Relaxed structures: R3m NiS(11-20) on Fm-3m Li2Te(111)

8 cells of NiS(11-20) on 8 of Li2Te(111), with [1-102] along [2-31]; the film is strained by +4.5% and +2.2% in the plane and −2.1% along its normal. The learned potential PET-MAD placed the film on the substrate, for up to three pairs of terminations. DFT then relaxed up to 6 Å on each side of the interface, with the rest of the substrate held and the rest of the film rigid, and the same atoms of each slab alone.

The interface (80 Li, 72 Ni, 72 S and 40 Te atoms), relaxed in r2SCAN+rVV10:
264
Lattice="-2.2925 11.9119 0 -11.4622 -3.9706 0 0 0 44.8" pbc="T T F"
Li -9.163 -2.644 6.893
Li -11.455 1.326 6.893
Li -6.871 1.326 6.893
Li -2.286 1.326 6.893
Li -9.163 5.297 6.893
Li -4.578 5.297 6.893
Li -6.871 9.268 6.893
Li -2.286 9.268 6.893
Te -11.457 -1.322 7.56
Te -6.872 -1.322 7.56
Te -9.165 2.649 7.56
Te -4.58 2.649 7.56
Te -11.457 6.619 7.56
Te -6.872 6.619 7.56
Te -2.288 6.619 7.56
Te -4.58 10.59 7.56
Li -11.455 -3.966 8.526
Li -9.162 0.005 8.526
Li -4.577 0.005 8.526
Li -11.455 3.975 8.526
Li -6.87 3.975 8.526
Li -2.285 3.975 8.526
Li -9.162 7.946 8.526
Li -4.577 7.946 8.526
Li -11.463 -1.324 10.371
Li -6.878 -1.324 10.371
Li -9.171 2.646 10.371
Li -4.586 2.646 10.371
Li -11.463 6.617 10.371
Li -6.878 6.617 10.371
Li -2.293 6.617 10.371
Li -4.586 10.588 10.371
Te -9.17 0 11.309
Te -4.585 0 11.309
Te 0 0 11.309
Te -11.462 3.971 11.309
Te -6.877 3.971 11.309
Te -2.292 3.971 11.309
Te -9.17 7.941 11.309
Te -4.585 7.941 11.309
Li -9.17 -2.647 12.245
Li -11.462 1.323 12.245
Li -6.877 1.323 12.245
Li -2.292 1.323 12.245
Li -9.17 5.294 12.245
Li -4.585 5.294 12.245
Li -6.877 9.265 12.245
Li -2.292 9.265 12.245
Li -9.17 0 14.117
Li -4.585 0 14.117
Li 0 0 14.117
Li -11.462 3.971 14.117
Li -6.877 3.971 14.117
Li -2.292 3.971 14.117
Li -9.17 7.941 14.117
Li -4.585 7.941 14.117
Te -9.17 -2.647 15.053
Te -11.462 1.323 15.053
Te -6.877 1.323 15.053
Te -2.292 1.323 15.053
Te -9.17 5.294 15.053
Te -4.585 5.294 15.053
Te -6.877 9.265 15.053
Te -2.292 9.265 15.053
Li -11.462 -1.324 15.989
Li -6.877 -1.324 15.989
Li -9.17 2.647 15.989
Li -4.585 2.647 15.989
Li -11.462 6.618 15.989
Li -6.877 6.618 15.989
Li -2.292 6.618 15.989
Li -4.585 10.588 15.989
Li -9.17 -2.647 17.86
Li -11.462 1.323 17.86
Li -6.877 1.323 17.86
Li -2.292 1.323 17.86
Li -9.17 5.294 17.86
Li -4.585 5.294 17.86
Li -6.877 9.265 17.86
Li -2.292 9.265 17.86
Te -11.467 6.615 18.739
Te -4.596 10.595 18.746
Te -11.469 -1.305 18.809
Te -6.891 -1.314 18.772
Te -9.146 2.643 18.845
Te -4.594 2.66 18.836
Te -6.873 6.593 18.785
Te -2.282 6.606 18.772
Li -9.169 7.947 19.613
Li -4.572 7.947 19.626
Li -4.604 0 19.731
Li -0.009 0.01 19.66
Li -11.451 3.972 19.68
Li -9.177 -0.011 19.806
Li -6.869 3.969 19.774
Li -2.303 3.971 19.796
Li -11.481 6.634 21.505
Li -4.621 10.591 21.523
Li -11.466 -1.299 21.649
Li -6.903 -1.31 21.582
Li -6.843 6.601 21.589
Li -2.275 6.612 21.566
Li -9.141 2.632 21.703
Li -4.597 2.669 21.689
Te -9.165 7.917 22.356
Te -4.575 7.967 22.374
Te -2.318 11.877 22.417
Te -4.61 -0.045 22.509
Te -11.449 4.034 22.452
Te -9.176 -0.038 22.672
Te -2.309 4.011 22.655
Te -6.835 4.038 22.811
Li -2.312 1.26 23.227
Li -6.875 9.216 23.309
Li -2.335 9.284 23.342
Li -9.182 -2.753 23.361
Li -9.203 5.385 23.438
Li -11.477 1.406 23.549
Li -6.844 1.251 23.567
Li -4.487 5.476 23.684
S -10.538 -2.91 25.644
S -2.225 1.499 25.646
S -5.387 1.985 25.606
S -8.587 2.488 25.62
S -3.372 7.442 25.587
S -6.59 8.023 25.566
S -9.736 8.548 25.619
S -11.698 2.937 25.655
Ni -6.835 3.832 25.928
Ni -8.84 -1.595 26.129
Ni -3.67 3.294 26.108
Ni -4.823 9.24 26.126
Ni -11.993 -1.156 26.189
Ni -9.982 4.266 26.182
Ni -13.118 4.748 26.157
Ni -7.98 9.781 26.156
S -5.09 4.861 26.634
S -3.925 -1.105 26.716
S -7.086 -0.562 26.729
S -8.237 5.365 26.659
S -11.384 5.849 26.709
S -3.065 10.291 26.678
S -10.261 -0.085 26.769
S -1.95 4.357 26.752
Ni -0.664 0.54 27.202
Ni -3.808 1.053 27.199
Ni -6.96 1.619 27.197
Ni -10.119 2.05 27.243
Ni -1.809 6.498 27.237
Ni -4.937 7.007 27.196
Ni -8.094 7.517 27.194
Ni -11.256 8.032 27.215
Ni -5.277 3.411 28.231
Ni -8.272 3.89 28.231
Ni -7.243 -2.057 28.269
Ni -10.371 -1.586 28.284
Ni -2.092 2.891 28.294
Ni -11.546 4.407 28.294
Ni -3.233 8.849 28.271
Ni -6.338 9.337 28.271
S -10.528 -3.64 28.695
S -2.205 0.834 28.698
S -5.352 1.359 28.69
S -8.501 1.857 28.706
S -11.666 2.356 28.718
S -3.362 6.802 28.7
S -6.493 7.288 28.685
S -9.644 7.795 28.687
S -7.248 -1.125 30.173
S -10.4 -0.632 30.175
S -2.093 3.841 30.18
S -5.241 4.337 30.155
S -8.383 4.831 30.152
S -11.546 5.339 30.184
S -3.236 9.793 30.17
S -6.386 10.287 30.169
Ni -2.303 -0.237 30.537
Ni -5.455 0.259 30.537
Ni -8.607 0.755 30.537
Ni -11.759 1.251 30.537
Ni -3.449 5.718 30.537
Ni -6.601 6.215 30.537
Ni -9.753 6.711 30.537
Ni -12.905 7.207 30.537
Ni -5.839 -1.931 31.759
Ni -8.991 -1.435 31.759
S -0.615 0.655 31.76
S -3.767 1.151 31.76
S -6.919 1.648 31.76
S -10.072 2.144 31.76
Ni -0.681 3.032 31.759
Ni -3.833 3.528 31.759
Ni -6.985 4.024 31.759
Ni -10.137 4.521 31.759
S -1.761 6.611 31.76
S -4.913 7.107 31.76
S -8.066 7.603 31.76
S -11.218 8.1 31.76
Ni -1.827 8.988 31.759
Ni -4.979 9.484 31.759
Ni -2.301 -0.237 32.986
Ni -5.454 0.26 32.986
Ni -8.606 0.756 32.986
Ni -11.758 1.252 32.986
Ni -3.448 5.719 32.986
Ni -6.6 6.216 32.986
Ni -9.752 6.712 32.986
Ni -12.904 7.208 32.986
S -7.406 -1.149 33.315
S -10.558 -0.652 33.315
S -2.248 3.815 33.315
S -5.4 4.311 33.315
S -8.552 4.807 33.315
S -11.704 5.304 33.315
S -3.394 9.771 33.315
S -6.546 10.267 33.315
S -10.575 -3.628 34.831
S -2.265 0.839 34.831
S -5.417 1.335 34.831
S -8.569 1.831 34.831
S -11.721 2.328 34.831
S -3.411 6.795 34.831
S -6.563 7.291 34.831
S -9.716 7.787 34.831
Ni -7.366 -2.063 35.233
Ni -10.519 -1.567 35.233
Ni -2.208 2.9 35.233
Ni -5.361 3.396 35.233
Ni -8.513 3.893 35.233
Ni -11.665 4.389 35.233
Ni -3.355 8.856 35.233
Ni -6.507 9.352 35.233
Ni -0.712 0.603 36.295
Ni -3.865 1.099 36.295
Ni -7.017 1.595 36.295
Ni -10.169 2.091 36.295
Ni -1.859 6.559 36.295
Ni -5.011 7.055 36.295
Ni -8.163 7.551 36.295
Ni -11.315 8.047 36.295
S -4.051 -1.05 36.756
S -7.203 -0.554 36.756
S -10.355 -0.058 36.756
S -2.045 4.409 36.756
S -5.197 4.905 36.756
S -8.349 5.402 36.756
S -11.501 5.898 36.756
S -3.191 10.365 36.756
Ni -8.957 -1.596 37.335
Ni -0.646 2.871 37.335
Ni -3.799 3.367 37.335
Ni -6.951 3.864 37.335
Ni -10.103 4.36 37.335
Ni -1.793 8.827 37.335
Ni -4.945 9.323 37.335
Ni -8.097 9.82 37.335
S -10.706 -2.798 37.937
S -2.396 1.669 37.937
S -5.548 2.166 37.937
S -8.7 2.662 37.937
S -11.852 3.158 37.937
S -3.542 7.625 37.937
S -6.694 8.122 37.937
S -9.846 8.618 37.937

The strained slab of R3m NiS(11-20) alone (72 Ni and 72 S atoms), relaxed in r2SCAN+rVV10:
144
Lattice="-2.2925 11.9119 0 -11.4622 -3.9706 0 0 0 25.6" pbc="T T F"
S -10.552 -2.975 6.638
S -2.242 1.492 6.638
S -5.394 1.988 6.638
S -8.546 2.485 6.638
S -11.698 2.981 6.638
S -3.388 7.448 6.638
S -6.54 7.945 6.638
S -9.692 8.441 6.638
Ni -8.833 -1.702 7.21
Ni -11.985 -1.206 7.21
Ni -3.675 3.261 7.21
Ni -6.827 3.757 7.211
Ni -9.979 4.254 7.211
Ni -13.131 4.75 7.211
Ni -4.821 9.217 7.211
Ni -7.974 9.713 7.211
S -3.935 -1.133 7.748
S -7.087 -0.636 7.748
S -10.239 -0.14 7.748
S -1.929 4.327 7.748
S -5.081 4.823 7.748
S -8.233 5.32 7.748
S -11.386 5.816 7.748
S -3.075 10.283 7.748
Ni -0.646 0.527 8.232
Ni -3.798 1.024 8.232
Ni -6.95 1.52 8.232
Ni -10.102 2.016 8.232
Ni -1.792 6.483 8.232
Ni -4.944 6.98 8.232
Ni -8.096 7.476 8.232
Ni -11.248 7.972 8.232
Ni -7.219 -2.098 9.315
Ni -10.371 -1.601 9.315
Ni -2.061 2.865 9.315
Ni -5.213 3.362 9.315
Ni -8.365 3.858 9.315
Ni -11.517 4.354 9.315
Ni -3.207 8.822 9.315
Ni -6.359 9.318 9.315
S -2.194 0.811 9.724
S -5.346 1.307 9.724
S -8.498 1.803 9.724
S -11.65 2.3 9.724
S -3.34 6.767 9.724
S -6.492 7.263 9.724
S -9.645 7.759 9.724
S -12.797 8.256 9.724
S -7.236 -1.156 11.208
S -10.388 -0.66 11.208
S -2.078 3.807 11.208
S -5.23 4.303 11.208
S -8.382 4.8 11.208
S -11.534 5.296 11.208
S -3.224 9.763 11.208
S -6.376 10.259 11.208
Ni -2.288 -0.271 11.571
Ni -5.441 0.225 11.571
Ni -8.593 0.722 11.571
Ni -11.745 1.218 11.571
Ni -3.435 5.685 11.571
Ni -6.587 6.181 11.571
Ni -9.739 6.678 11.571
Ni -12.891 7.174 11.571
Ni -5.825 -1.965 12.793
Ni -8.977 -1.469 12.793
S -0.601 0.622 12.794
S -3.753 1.118 12.794
S -6.905 1.614 12.794
S -10.057 2.11 12.794
Ni -0.667 2.998 12.793
Ni -3.819 3.495 12.793
Ni -6.971 3.991 12.793
Ni -10.123 4.487 12.793
S -1.747 6.577 12.794
S -4.899 7.074 12.794
S -8.052 7.57 12.794
S -11.204 8.066 12.794
Ni -1.813 8.954 12.793
Ni -4.965 9.451 12.793
Ni -2.287 -0.27 14.021
Ni -5.439 0.226 14.021
Ni -8.592 0.723 14.021
Ni -11.744 1.219 14.021
Ni -3.434 5.686 14.021
Ni -6.586 6.182 14.021
Ni -9.738 6.679 14.021
Ni -12.89 7.175 14.021
S -7.392 -1.182 14.349
S -10.544 -0.686 14.349
S -2.234 3.781 14.349
S -5.386 4.278 14.349
S -8.538 4.774 14.349
S -11.69 5.27 14.349
S -3.38 9.737 14.349
S -6.532 10.234 14.349
S -2.251 0.805 15.865
S -5.403 1.302 15.865
S -8.555 1.798 15.865
S -11.707 2.294 15.865
S -3.397 6.761 15.865
S -6.549 7.258 15.865
S -9.701 7.754 15.865
S -12.853 8.25 15.865
Ni -7.352 -2.097 16.267
Ni -10.505 -1.601 16.267
Ni -2.194 2.866 16.267
Ni -5.346 3.363 16.267
Ni -8.499 3.859 16.267
Ni -11.651 4.355 16.267
Ni -3.341 8.822 16.267
Ni -6.493 9.319 16.267
Ni -0.698 0.569 17.329
Ni -3.85 1.066 17.329
Ni -7.003 1.562 17.329
Ni -10.155 2.058 17.329
Ni -1.845 6.525 17.329
Ni -4.997 7.021 17.329
Ni -8.149 7.518 17.329
Ni -11.301 8.014 17.329
S -4.037 -1.084 17.79
S -7.189 -0.587 17.79
S -10.341 -0.091 17.79
S -2.031 4.376 17.79
S -5.183 4.872 17.79
S -8.335 5.368 17.79
S -11.487 5.865 17.79
S -3.177 10.332 17.79
Ni -8.942 -1.629 18.369
Ni -0.632 2.838 18.369
Ni -3.784 3.334 18.369
Ni -6.936 3.83 18.369
Ni -10.089 4.327 18.369
Ni -1.778 8.794 18.369
Ni -4.931 9.29 18.369
Ni -8.083 9.786 18.369
S -10.692 -2.831 18.971
S -2.382 1.636 18.971
S -5.534 2.132 18.971
S -8.686 2.629 18.971
S -11.838 3.125 18.971
S -3.528 7.592 18.971
S -6.68 8.088 18.971
S -9.832 8.585 18.971

The interface (80 Li, 72 Ni, 72 S and 40 Te atoms), relaxed in r2SCAN+rVV10:
264
Lattice="-2.2925 11.9119 0 -11.4622 -3.9706 0 0 0 44.8" pbc="T T F"
Li -9.163 -2.644 6.82
Li -11.455 1.326 6.82
Li -6.871 1.326 6.82
Li -2.286 1.326 6.82
Li -9.163 5.297 6.82
Li -4.578 5.297 6.82
Li -6.871 9.268 6.82
Li -2.286 9.268 6.82
Te -11.457 -1.322 7.487
Te -6.872 -1.322 7.487
Te -9.165 2.649 7.487
Te -4.58 2.649 7.487
Te -11.457 6.619 7.487
Te -6.872 6.619 7.487
Te -2.288 6.619 7.487
Te -4.58 10.59 7.487
Li -11.455 -3.966 8.453
Li -9.162 0.005 8.453
Li -4.577 0.005 8.453
Li -11.455 3.975 8.453
Li -6.87 3.975 8.453
Li -2.285 3.975 8.453
Li -9.162 7.946 8.453
Li -4.577 7.946 8.453
Li -11.463 -1.324 10.299
Li -6.878 -1.324 10.299
Li -9.171 2.646 10.299
Li -4.586 2.646 10.299
Li -11.463 6.617 10.299
Li -6.878 6.617 10.299
Li -2.293 6.617 10.299
Li -4.586 10.588 10.299
Te -9.17 0 11.236
Te -4.585 0 11.236
Te 0 0 11.236
Te -11.462 3.971 11.236
Te -6.877 3.971 11.236
Te -2.292 3.971 11.236
Te -9.17 7.941 11.236
Te -4.585 7.941 11.236
Li -9.17 -2.647 12.172
Li -11.462 1.323 12.172
Li -6.877 1.323 12.172
Li -2.292 1.323 12.172
Li -9.17 5.294 12.172
Li -4.585 5.294 12.172
Li -6.877 9.265 12.172
Li -2.292 9.265 12.172
Li -9.17 0 14.044
Li -4.585 0 14.044
Li 0 0 14.044
Li -11.462 3.971 14.044
Li -6.877 3.971 14.044
Li -2.292 3.971 14.044
Li -9.17 7.941 14.044
Li -4.585 7.941 14.044
Te -9.17 -2.647 14.98
Te -11.462 1.323 14.98
Te -6.877 1.323 14.98
Te -2.292 1.323 14.98
Te -9.17 5.294 14.98
Te -4.585 5.294 14.98
Te -6.877 9.265 14.98
Te -2.292 9.265 14.98
Li -11.462 -1.324 15.916
Li -6.877 -1.324 15.916
Li -9.17 2.647 15.916
Li -4.585 2.647 15.916
Li -11.462 6.618 15.916
Li -6.877 6.618 15.916
Li -2.292 6.618 15.916
Li -4.585 10.588 15.916
Li -9.17 -2.647 17.788
Li -11.462 1.323 17.788
Li -6.877 1.323 17.788
Li -2.292 1.323 17.788
Li -9.17 5.294 17.788
Li -4.585 5.294 17.788
Li -6.877 9.265 17.788
Li -2.292 9.265 17.788
Te -11.466 -1.313 18.724
Te -6.887 -1.318 18.698
Te -9.152 2.646 18.75
Te -4.588 2.653 18.74
Te -11.464 6.609 18.68
Te -6.873 6.606 18.708
Te -2.279 6.605 18.692
Te -4.588 10.595 18.68
Li -9.171 7.95 19.531
Li -4.562 7.944 19.535
Li -11.462 -3.959 19.582
Li -11.452 3.956 19.608
Li -9.181 -0.006 19.721
Li -4.601 0.002 19.66
Li -6.865 3.965 19.715
Li -2.303 3.961 19.721
Li -6.899 -1.309 21.52
Li -11.475 6.625 21.462
Li -6.823 6.589 21.521
Li -2.262 6.596 21.493
Li -4.623 10.589 21.47
Li -11.459 -1.31 21.571
Li -9.12 2.621 21.614
Li -4.598 2.655 21.602
Te -9.162 7.908 22.291
Te -4.552 7.97 22.279
Te -4.611 -0.061 22.432
Te -11.444 4.009 22.4
Te -2.304 11.866 22.35
Te -9.173 -0.045 22.539
Te -6.829 4.033 22.598
Te -2.299 3.992 22.551
Li -2.318 1.251 23.156
Li -6.867 9.199 23.305
Li -2.312 9.262 23.349
Li -9.152 -2.727 23.355
Li -9.17 5.329 23.407
Li -11.458 1.331 23.461
Li -6.876 1.302 23.531
Li -4.469 5.46 23.607
S -10.521 -3.057 25.537
S -2.212 1.399 25.549
S -5.382 1.899 25.525
S -8.504 2.374 25.504
S -11.649 2.804 25.505
S -3.369 7.277 25.462
S -6.515 7.823 25.465
S -9.668 8.339 25.525
Ni -6.715 3.558 26.002
Ni -8.717 -1.952 26.104
Ni -3.57 3.015 26.074
Ni -9.876 3.936 26.142
Ni -13.025 4.391 26.09
Ni -4.7 8.9 26.083
Ni -7.857 9.415 26.145
Ni -11.878 -1.477 26.159
S -6.899 -0.914 26.71
S -10.067 -0.41 26.726
S -1.774 4.049 26.743
S -4.916 4.566 26.713
S -8.091 5.047 26.713
S -11.237 5.507 26.7
S -2.885 9.96 26.685
S -6.035 10.46 26.716
Ni -2.759 0.382 27.393
Ni -5.905 0.915 27.396
Ni -9.067 1.429 27.389
Ni -12.275 1.942 27.405
Ni -3.895 6.394 27.398
Ni -7.099 6.903 27.377
Ni -10.274 7.388 27.398
Ni -13.352 7.842 27.395
S -1.099 1.123 28.633
S -4.251 1.636 28.63
S -7.403 2.134 28.62
S -10.572 2.626 28.614
S -5.412 7.591 28.616
S -8.578 8.093 28.604
S -11.71 8.588 28.641
Ni -6.266 -1.554 28.706
Ni -9.397 -1.053 28.709
Ni -1.113 3.391 28.726
Ni -4.229 3.902 28.699
Ni -7.374 4.402 28.678
Ni -10.561 4.889 28.699
S -2.26 7.112 28.657
Ni -2.234 9.364 28.703
Ni -5.379 9.845 28.706
Ni -2.72 0.168 29.834
Ni -5.866 0.671 29.835
Ni -9.014 1.174 29.83
Ni -12.174 1.657 29.843
Ni -3.883 6.133 29.838
Ni -7.014 6.628 29.824
Ni -10.169 7.117 29.84
Ni -13.327 7.62 29.836
S -4.675 -1.213 30.145
S -10.978 -0.216 30.147
S -5.814 4.75 30.144
S -8.969 5.246 30.137
S -7.82 -0.704 30.155
S -2.669 4.259 30.159
S -12.122 5.744 30.152
S -3.811 10.209 30.155
S -10.406 -3.206 31.689
S -2.096 1.261 31.689
S -5.248 1.758 31.689
S -8.4 2.254 31.689
S -11.553 2.75 31.689
S -3.243 7.217 31.689
S -6.395 7.713 31.689
S -9.547 8.21 31.689
Ni -8.455 -1.799 32.02
Ni -11.607 -1.302 32.02
Ni -3.297 3.165 32.02
Ni -6.449 3.661 32.02
Ni -9.601 4.157 32.02
Ni -12.753 4.654 32.02
Ni -4.443 9.121 32.02
Ni -7.595 9.617 32.02
S -6.768 -0.906 33.244
S -9.92 -0.41 33.244
Ni -0.529 0.478 33.243
Ni -3.681 0.975 33.243
Ni -6.834 1.471 33.243
Ni -9.986 1.967 33.243
S -1.61 4.057 33.244
S -4.762 4.553 33.244
S -7.914 5.05 33.244
S -11.066 5.546 33.244
Ni -1.676 6.434 33.243
Ni -4.828 6.93 33.243
Ni -7.98 7.427 33.243
Ni -11.132 7.923 33.243
S -2.756 10.013 33.244
S -5.908 10.509 33.244
Ni -8.509 -1.788 34.454
Ni -11.661 -1.292 34.454
Ni -3.351 3.175 34.454
Ni -6.503 3.671 34.454
Ni -9.655 4.168 34.454
Ni -12.807 4.664 34.454
Ni -4.497 9.131 34.454
Ni -7.649 9.627 34.454
S -10.317 -3.257 34.763
S -2.007 1.21 34.763
S -5.159 1.706 34.763
S -8.311 2.203 34.763
S -11.463 2.699 34.763
S -3.153 7.166 34.763
S -6.305 7.662 34.763
S -9.457 8.159 34.763
S -5.2 -1.352 36.472
S -8.352 -0.856 36.472
S -11.504 -0.36 36.472
S -3.194 4.107 36.472
S -6.346 4.604 36.472
S -9.498 5.1 36.472
S -12.651 5.596 36.472
S -4.34 10.063 36.472
Ni -2.037 0.27 36.729
Ni -5.189 0.766 36.729
Ni -8.341 1.263 36.729
Ni -11.494 1.759 36.729
Ni -3.183 6.226 36.729
Ni -6.336 6.722 36.729
Ni -9.488 7.219 36.729
Ni -12.64 7.715 36.729
Ni -6.944 -2.324 37.245
Ni -10.096 -1.828 37.245
Ni -1.786 2.639 37.245
Ni -4.938 3.135 37.245
Ni -8.09 3.632 37.245
Ni -11.242 4.128 37.245
Ni -2.932 8.595 37.245
Ni -6.084 9.091 37.245
S -0.383 0.966 37.988
S -3.535 1.463 37.988
S -6.687 1.959 37.988
S -9.839 2.455 37.988
S -1.529 6.922 37.988
S -4.681 7.419 37.988
S -7.833 7.915 37.988
S -10.986 8.411 37.988

The strained slab of R3m NiS(11-20) alone (72 Ni and 72 S atoms), relaxed in r2SCAN+rVV10:
144
Lattice="-2.2925 11.9119 0 -11.4622 -3.9706 0 0 0 25.6" pbc="T T F"
S -10.591 -3.1 6.559
S -2.281 1.367 6.558
S -5.433 1.863 6.559
S -8.586 2.36 6.558
S -11.738 2.856 6.559
S -3.428 7.324 6.558
S -6.579 7.819 6.559
S -9.732 8.316 6.557
Ni -8.801 -2.048 7.266
Ni -0.491 2.421 7.262
Ni -3.644 2.915 7.267
Ni -6.795 3.414 7.261
Ni -9.948 3.908 7.267
Ni -1.637 8.377 7.262
Ni -4.79 8.872 7.266
Ni -7.942 9.369 7.262
S -6.987 -0.944 7.805
S -10.14 -0.448 7.805
S -1.829 4.019 7.805
S -4.982 4.516 7.805
S -8.133 5.011 7.805
S -11.286 5.508 7.805
S -2.975 9.975 7.805
S -6.128 10.472 7.805
Ni -2.83 0.423 8.45
Ni -10.282 7.372 8.45
Ni -5.979 0.916 8.451
Ni -9.133 1.414 8.45
Ni -12.284 1.909 8.451
Ni -3.976 6.378 8.45
Ni -7.124 6.871 8.451
Ni -13.428 7.863 8.451
S -1.142 1.126 9.682
S -4.295 1.623 9.686
S -7.447 2.119 9.684
S -10.599 2.616 9.685
S -2.289 7.082 9.683
S -5.44 7.579 9.686
S -8.593 8.075 9.681
S -11.745 8.571 9.687
Ni -6.291 -1.574 9.78
Ni -9.445 -1.077 9.78
Ni -1.133 3.389 9.78
Ni -4.288 3.886 9.78
Ni -7.436 4.382 9.78
Ni -10.592 4.878 9.78
Ni -2.279 9.345 9.78
Ni -5.433 9.842 9.78
Ni -2.749 0.162 10.896
Ni -5.903 0.658 10.896
Ni -9.054 1.155 10.896
Ni -12.207 1.651 10.896
Ni -3.896 6.118 10.896
Ni -7.049 6.614 10.896
Ni -10.2 7.111 10.895
Ni -13.354 7.606 10.896
S -4.709 -1.223 11.217
S -7.861 -0.727 11.216
S -11.013 -0.23 11.217
S -2.703 4.236 11.216
S -5.855 4.733 11.218
S -9.007 5.229 11.216
S -12.159 5.726 11.218
S -3.849 10.192 11.216
S -10.438 -3.227 12.754
S -2.128 1.24 12.754
S -5.28 1.736 12.754
S -8.432 2.232 12.754
S -11.584 2.729 12.754
S -3.274 7.196 12.754
S -6.426 7.692 12.754
S -9.578 8.188 12.754
Ni -8.487 -1.82 13.086
Ni -11.639 -1.324 13.086
Ni -3.329 3.143 13.086
Ni -6.481 3.64 13.086
Ni -9.633 4.136 13.086
Ni -12.785 4.632 13.086
Ni -4.475 9.099 13.086
Ni -7.627 9.596 13.086
S -6.799 -0.927 14.309
S -9.951 -0.431 14.309
Ni -0.561 0.457 14.308
Ni -3.713 0.953 14.308
Ni -6.865 1.449 14.308
Ni -10.017 1.946 14.308
S -1.641 4.036 14.309
S -4.793 4.532 14.309
S -7.946 5.028 14.309
S -11.098 5.525 14.309
Ni -1.707 6.413 14.308
Ni -4.859 6.909 14.308
Ni -8.011 7.405 14.308
Ni -11.164 7.902 14.308
S -2.788 9.992 14.309
S -5.94 10.488 14.309
Ni -8.54 -1.81 15.52
Ni -11.693 -1.313 15.52
Ni -3.382 3.154 15.52
Ni -6.535 3.65 15.52
Ni -9.687 4.146 15.52
Ni -12.839 4.643 15.52
Ni -4.529 9.11 15.52
Ni -7.681 9.606 15.52
S -10.349 -3.278 15.828
S -2.038 1.189 15.828
S -5.191 1.685 15.828
S -8.343 2.181 15.828
S -11.495 2.678 15.828
S -3.185 7.145 15.828
S -6.337 7.641 15.828
S -9.489 8.137 15.828
S -5.232 -1.374 17.537
S -8.384 -0.877 17.537
S -11.536 -0.381 17.537
S -3.226 4.086 17.537
S -6.378 4.582 17.537
S -9.53 5.079 17.537
S -12.682 5.575 17.537
S -4.372 10.042 17.537
Ni -2.069 0.249 17.795
Ni -5.221 0.745 17.795
Ni -8.373 1.241 17.795
Ni -11.525 1.738 17.795
Ni -3.215 6.205 17.795
Ni -6.367 6.701 17.795
Ni -9.519 7.197 17.795
Ni -12.671 7.694 17.795
Ni -6.976 -2.346 18.311
Ni -10.128 -1.849 18.311
Ni -1.818 2.617 18.311
Ni -4.97 3.114 18.311
Ni -8.122 3.61 18.311
Ni -11.274 4.106 18.311
Ni -2.964 8.573 18.311
Ni -6.116 9.07 18.311
S -0.415 0.945 19.053
S -3.567 1.441 19.053
S -6.719 1.938 19.053
S -9.871 2.434 19.053
S -1.561 6.901 19.053
S -4.713 7.397 19.053
S -7.865 7.894 19.053
S -11.017 8.39 19.053
